Relaxed structures from a DFT study of interstitial H in a stack of amorphous Al2O3 between W(110) electrodes

They can include metastable forms and reference structures, such as a clean host or a free molecule. Learned potentials proposed many of the starting structures, and made any amorphous part.

A periodic cell (Al66HO99W80), relaxed in r2SCAN:
246
Lattice="10.3903 0 0 -0.9665 10.9352 0 0.3801 0.9624 27.1778" pbc="T T T"
W 9.973 0.789 0.018
W 2.096 0.189 0.058
W 1.889 2.961 0.055
W 6.842 7.093 0.09
W 1.346 8.494 0.092
W 9.189 9.009 0.074
W 6.448 9.842 0.098
W 4.362 4.998 0.158
W 0.72 1.944 2.209
W 8.455 2.621 2.162
W 5.807 3.311 2.245
W 3.116 3.967 2.243
W 0.452 4.707 2.178
W 8.221 5.348 2.166
W 2.888 6.753 2.227
W 0.229 7.397 2.205
W 7.975 8.083 2.245
W 2.647 9.461 2.222
W 7.716 10.831 2.22
W 6.018 0.588 2.253
W 3.392 1.246 2.254
W 5.554 6.063 2.271
W 5.284 8.787 2.265
W -0.022 10.153 2.278
W 9.65 3.654 4.446
W 7.004 4.322 4.435
W 1.676 5.702 4.442
W 2.161 0.23 4.478
W 9.885 0.929 4.479
W 7.247 1.588 4.458
W 4.578 2.28 4.471
W 1.914 2.964 4.463
W 4.323 5.028 4.464
W 9.398 6.392 4.458
W 6.749 7.069 4.467
W 4.08 7.765 4.476
W 1.432 8.43 4.481
W 9.16 9.125 4.485
W 6.506 9.802 4.49
W 3.848 10.49 4.495
W 6.052 0.564 6.742
W 3.369 1.253 6.726
W 0.74 1.921 6.737
W 8.46 2.622 6.705
W 5.789 3.31 6.655
W 3.128 3.964 6.682
W 0.476 4.669 6.678
W 8.199 5.397 6.659
W 5.548 6.033 6.657
W 2.874 6.701 6.719
W 0.209 7.419 6.713
W 7.96 8.126 6.732
W 5.316 8.767 6.738
W 2.628 9.45 6.732
W -0.014 10.149 6.734
W 7.732 10.819 6.75
W 9.618 3.73 8.8
W 9.39 6.378 8.85
W 9.913 0.824 8.914
W 7.207 1.658 8.898
W 4.562 2.167 8.924
W 1.934 3.035 8.929
W 7.006 4.269 8.875
W 4.381 4.913 8.903
W 1.7 5.657 8.873
W 6.729 7.062 8.947
W 4.089 7.617 8.896
W 1.368 8.484 8.909
W 3.872 10.418 8.921
W 9.197 9.071 9.044
W 1.302 11.067 9.034
W 6.51 9.731 9.052
O 0.214 2.483 10.113
O 8.28 0.522 10.346
O 2.933 1.855 10.348
O 2.38 7.303 10.262
O 5.04 9.958 10.517
H 4.244 4.848 10.631
Al 5.654 3.476 11.098
Al 8.111 4.937 11.148
Al 5.298 6.33 11.123
Al 7.785 7.692 11.261
O 8.544 9.281 11.267
Al 6.096 0.479 11.612
Al 1.98 10.186 11.641
Al 0.115 2.764 11.835
Al 2.316 7.119 11.995
O 6.366 5.005 12.111
O 8.772 6.449 12.105
Al 8.033 10.768 12.102
Al 3.028 1.918 12.215
O 6.313 2.181 12.191
O 9.403 4.067 12.188
O 1.739 3.223 12.336
O 4.196 3.368 12.383
O 3.792 6.179 12.359
O 3.458 11.172 12.406
O 1.949 0.478 12.466
O 9.894 1.301 12.51
O 1.313 5.852 12.641
O 6.244 7.496 12.564
O 1.685 8.652 12.68
O 6.353 10.499 12.661
Al 2.785 4.62 12.869
Al 10.012 5.544 12.963
Al 5.938 9.017 13.49
Al 5.354 2.642 13.702
Al 6.128 5.865 13.674
Al 0.729 0.572 13.769
O 8.86 10.269 13.86
O 4.293 9.309 14.118
O 3.673 1.756 14.277
Al 0.9 8.611 14.349
Al 3.734 11.085 14.419
O 6.11 1.243 14.591
O 0.854 2.205 14.615
O 5.619 4.2 14.59
O 2.885 4.378 14.627
O 9.961 5.125 14.677
O 4.904 6.657 14.796
O 8.185 3.109 14.914
O 7.451 6.008 14.905
O 9.732 7.87 14.94
O 6.917 8.635 14.914
O 0.888 10.301 14.879
Al 9.918 3.361 15.059
Al 8.55 9.239 15.233
O 2.12 7.732 15.272
Al 3.849 8.011 15.274
Al 2.565 2.68 15.405
Al 7.462 1.582 15.75
Al 7.052 4.292 15.817
Al 9.121 6.332 15.81
Al 4.158 4.98 15.857
Al 6.294 7.261 16.005
O 3.369 10.602 16.207
O 9.214 1.304 16.4
Al 1.602 10.538 16.538
O 2.015 1.289 16.715
O 3.573 3.441 16.748
O 0.329 3.468 16.703
O 4.912 8.37 16.675
O 6.184 10.99 16.737
O 6.59 2.809 16.758
O 5.847 5.475 16.786
O 3.255 6.17 16.93
O 8.762 9.696 16.927
O 8.346 4.951 17.061
Al 1.704 7.209 17.055
Al 0.364 1.747 17.154
O 0.148 6.241 17.155
O 7.716 7.318 17.151
Al 4.804 10.055 17.227
O 1.287 9.004 17.341
Al 9.94 4.636 17.739
Al 7.735 11.079 17.753
Al 6.939 5.814 18.21
Al 8.483 8.534 18.314
Al 6.428 2.584 18.442
Al 3.392 3.12 18.455
O 10.338 0.899 18.668
Al 3.761 6.375 18.681
O 2.325 7.392 18.832
O 7.77 1.506 18.891
O 4.763 2.033 18.899
O 5.483 6.768 19.024
O 7.368 9.765 18.993
O 4.668 10.266 18.991
O 6.644 4.239 19.148
O 1.815 10.764 19.131
O 9.777 3.753 19.222
Al 1.409 8.91 19.203
O 1.908 2.602 19.289
O 3.529 4.699 19.278
O -0.351 8.35 19.317
O 7.96 6.981 19.608
Al 1.396 0.917 19.73
Al 3.548 11.39 19.777
Al 8.898 2.174 20.141
Al 6.275 10.481 20.248
Al 0.751 3.772 20.445
Al 9.577 7.072 20.448
Al 6.328 7.305 20.458
Al 6.513 4.156 20.91
O 0.119 5.571 20.902
O 6.043 0.751 21.095
O 10.388 2.338 21.143
Al 3.577 4.733 21.075
O 1.833 8.822 21.052
O 3.704 6.447 21.229
O 6.096 8.878 21.224
O 0.108 10.973 21.249
O 7.65 11.504 21.184
O 3.623 0.783 21.313
O 7.686 2.952 21.282
O 4.894 3.579 21.419
O 6.595 5.844 21.477
O 2.142 3.882 21.613
Al 1.628 10.376 21.914
Al 2.737 7.625 22.057
Al 4.75 1.893 22.16
O 9.486 7.522 22.157
Al 10.277 0.918 22.335
Al 7.405 1.372 22.367
Al -0.051 5.929 22.693
O 3.859 8.822 22.8
Al 7.175 6.081 23.122
Al 5.742 9.057 23.064
O 8.662 5.152 23.204
O 1.56 6.726 23.155
O 6.079 2.113 23.337
Al 2.077 3.241 23.298
O 6.379 10.695 23.408
O 1.167 1.682 23.473
O 8.922 1.901 23.465
O 7.193 7.853 23.45
Al 8.908 8.525 23.543
O 9.022 10.312 23.467
O 3.586 2.071 23.63
O 1.837 10.258 23.666
O 0.517 4.386 23.751
O 3.072 4.58 24.032
Al 9.21 3.647 24.07
O 5.761 5.703 24.067
Al 3.414 9.517 24.434
Al 7.741 11.074 24.501
Al 1.346 11.755 24.582
Al 1.801 5.684 24.662
Al 5.071 1.965 24.819
O 5.108 8.664 24.798
O 9.658 7.618 24.858
O 4.006 11.107 25.048
Al 4.548 4.708 25.055
Al 5.766 7.084 25.28
O 8.49 4.026 25.699
O 2.791 8.527 25.828
O 7.854 9.73 25.823
O 8.61 1.298 25.913
W 9.869 7.302 26.71
W 7.596 2.626 27.137
W 10.062 4.574 27.146
W 2.065 6.622 27.098
W 4.229 11.396 27.144
W 5.021 3.187 27.165
W 7.392 5.372 27.173
W 4.496 8.686 27.17

A periodic cell (Al66HO99W80), relaxed in r2SCAN:
246
Lattice="10.3903 0 0 -0.9665 10.9352 0 0.3801 0.9624 27.1778" pbc="T T T"
W 9.91 0.807 0.015
W 2.035 0.21 0.054
W 1.825 2.98 0.055
W 6.781 7.111 0.096
W 1.286 8.513 0.082
W 9.127 9.025 0.077
W 6.383 9.859 0.097
W 4.295 5.019 0.154
W 5.945 0.609 2.25
W 0.642 1.965 2.198
W 8.376 2.643 2.162
W 5.731 3.332 2.246
W 3.04 3.99 2.236
W 0.372 4.728 2.177
W 8.141 5.371 2.168
W 2.813 6.771 2.23
W 0.155 7.417 2.205
W 2.573 9.477 2.219
W 7.64 10.852 2.215
W 3.318 1.266 2.253
W 5.478 6.08 2.272
W 7.898 8.104 2.251
W 5.21 8.805 2.265
W -0.099 10.169 2.271
W 1.83 2.996 4.445
W 9.567 3.681 4.433
W 6.921 4.349 4.447
W 1.591 5.729 4.446
W 2.074 0.255 4.458
W 9.801 0.952 4.47
W 7.158 1.614 4.461
W 4.494 2.308 4.467
W 4.243 5.055 4.468
W 9.319 6.415 4.463
W 6.664 7.093 4.473
W 4.001 7.784 4.476
W 1.346 8.457 4.478
W 9.077 9.147 4.479
W 6.423 9.826 4.488
W 3.766 10.511 4.488
W 5.949 0.607 6.742
W 3.273 1.275 6.678
W 0.634 1.961 6.675
W 8.343 2.649 6.716
W 5.69 3.344 6.676
W 3.044 4.01 6.674
W 0.376 4.702 6.668
W 8.096 5.419 6.672
W 5.451 6.064 6.692
W 2.768 6.748 6.724
W 0.107 7.442 6.721
W 7.872 8.146 6.73
W 5.216 8.799 6.739
W 2.531 9.476 6.704
W -0.097 10.157 6.742
W 7.641 10.836 6.742
W 1.837 2.922 8.82
W 9.5 3.774 8.798
W 9.857 0.871 8.905
W 7.209 1.719 8.888
W 4.396 2.255 8.918
W 6.867 4.294 8.949
W 4.199 5 8.908
W 1.549 5.765 8.878
W 9.296 6.404 8.872
W 6.628 7.14 8.95
W 4.005 7.724 8.91
W 3.703 10.511 8.864
W 1.136 11.092 8.929
W 1.36 8.451 9.005
W 6.473 9.799 9.012
W 9.128 9.104 9.06
H 2.553 4.546 9.918
O 0.146 2.54 10.07
O 8.367 0.586 10.335
O 5.073 10.55 10.317
O 3.028 8.476 10.679
O 4.413 1.83 10.886
Al 5.344 6.297 11.115
Al 5.577 3.359 11.202
Al 8.147 4.834 11.225
O 8.553 9.251 11.226
Al 7.798 7.651 11.271
Al 2.271 7.106 11.626
Al 2.171 9.983 11.628
Al 6.08 0.498 11.85
Al 0.25 2.734 11.806
O 6.462 4.978 12.139
O 3.802 6.15 12.143
O 8.825 6.395 12.065
Al 8.091 10.747 12.072
O 1.927 3.175 12.151
O 9.51 4.009 12.221
O 2.141 0.456 12.325
Al 3.238 1.909 12.288
O 6.423 2.183 12.329
O 10.05 1.232 12.414
O 4.319 3.522 12.572
O 1.394 5.817 12.554
O 6.324 7.461 12.59
O 1.563 8.539 12.648
O 6.411 10.419 12.643
O 3.595 10.858 12.606
Al 2.863 4.664 12.835
Al 10.11 5.537 12.925
Al 6 8.961 13.539
Al 0.88 0.514 13.655
Al 6.232 5.833 13.695
Al 5.441 2.647 13.813
O 8.947 10.258 13.833
O 3.745 1.734 14.239
Al 0.958 8.553 14.308
O 4.408 9.212 14.258
O 0.933 2.202 14.497
Al 3.805 10.98 14.469
O 6.16 1.189 14.648
O 2.908 4.382 14.617
O 10.033 5.118 14.645
O 5.706 4.186 14.678
O 4.97 6.591 14.787
O 0.993 10.273 14.812
O 8.248 3.085 14.928
O 7.532 5.993 14.931
O 7.009 8.606 14.941
Al 9.986 3.344 14.993
O 9.791 7.855 14.954
Al 8.635 9.24 15.226
O 2.162 7.718 15.293
Al 3.901 7.899 15.341
Al 2.601 2.679 15.368
Al 7.527 1.553 15.782
Al 4.224 4.954 15.835
Al 9.202 6.312 15.798
Al 7.136 4.277 15.867
Al 6.377 7.236 16.031
O 3.416 10.579 16.251
O 9.267 1.271 16.404
Al 1.64 10.51 16.499
O 2.046 1.263 16.658
O 0.392 3.432 16.651
O 3.619 3.42 16.729
O 4.987 8.314 16.725
O 6.663 2.786 16.785
O 5.919 5.474 16.82
O 6.242 10.958 16.768
O 3.329 6.181 16.889
O 8.822 9.681 16.931
Al 1.741 7.209 17.043
Al 0.412 1.722 17.146
O 8.42 4.933 17.07
O 0.221 6.207 17.144
O 7.782 7.296 17.186
Al 4.863 10.012 17.245
O 1.3 9.002 17.339
Al 10.018 4.599 17.71
Al 7.797 11.053 17.765
Al 7.005 5.814 18.242
Al 8.538 8.524 18.317
Al 3.44 3.113 18.443
Al 6.478 2.57 18.465
Al 3.827 6.375 18.641
O 10.397 0.876 18.663
O 2.392 7.396 18.805
O 7.818 1.487 18.913
O 4.806 2.026 18.902
O 7.43 9.751 19.013
O 4.721 10.253 19.009
O 5.528 6.755 19.05
O 1.864 10.747 19.143
O 9.842 3.732 19.199
O 6.699 4.229 19.165
Al 1.451 8.897 19.194
O 1.96 2.584 19.28
O 3.564 4.703 19.257
O -0.304 8.321 19.317
O 7.994 6.963 19.636
Al 1.448 0.9 19.724
Al 3.59 11.379 19.78
Al 8.929 2.174 20.159
Al 6.315 10.479 20.247
Al 0.785 3.766 20.444
Al 9.608 7.06 20.457
Al 6.364 7.305 20.477
Al 6.543 4.157 20.923
O 0.137 5.558 20.914
O 1.849 8.803 21.048
O 6.077 0.757 21.097
Al 3.605 4.732 21.058
O 10.414 2.345 21.154
O 6.12 8.882 21.232
O 0.135 10.973 21.249
O 7.684 11.504 21.203
O 3.658 0.769 21.316
O 7.718 2.953 21.297
O 3.724 6.436 21.259
O 4.919 3.576 21.412
O 6.611 5.841 21.498
O 2.174 3.878 21.604
Al 1.653 10.363 21.904
Al 2.748 7.614 22.064
Al 4.769 1.895 22.158
O 9.497 7.518 22.163
Al 10.298 0.913 22.337
Al 7.422 1.373 22.372
Al -0.045 5.922 22.701
O 3.861 8.83 22.796
Al 7.182 6.085 23.143
Al 5.742 9.064 23.064
O 8.67 5.157 23.221
O 1.561 6.729 23.167
O 6.093 2.118 23.343
Al 2.087 3.243 23.291
O 6.38 10.699 23.414
O 1.181 1.684 23.471
O 8.935 1.901 23.481
O 7.188 7.86 23.456
Al 8.904 8.53 23.534
O 9.024 10.314 23.477
O 3.599 2.077 23.623
O 0.523 4.382 23.75
O 1.835 10.257 23.659
O 3.07 4.581 24.038
Al 9.214 3.648 24.084
O 5.763 5.705 24.08
Al 3.402 9.522 24.429
Al 7.739 11.086 24.506
Al 1.36 11.757 24.573
Al 1.802 5.684 24.668
Al 5.077 1.973 24.817
O 5.088 8.675 24.804
O 9.629 7.628 24.865
O 3.978 11.117 25.047
Al 4.546 4.709 25.052
Al 5.731 7.091 25.284
O 8.442 4.037 25.696
O 2.746 8.546 25.822
O 7.808 9.747 25.834
O 8.543 1.31 25.916
W 9.81 7.315 26.713
W 7.53 2.645 27.131
W 9.993 4.593 27.147
W 2.007 6.648 27.103
W 4.164 11.415 27.147
W 4.961 3.204 27.165
W 7.331 5.393 27.173
W 4.438 8.701 27.169
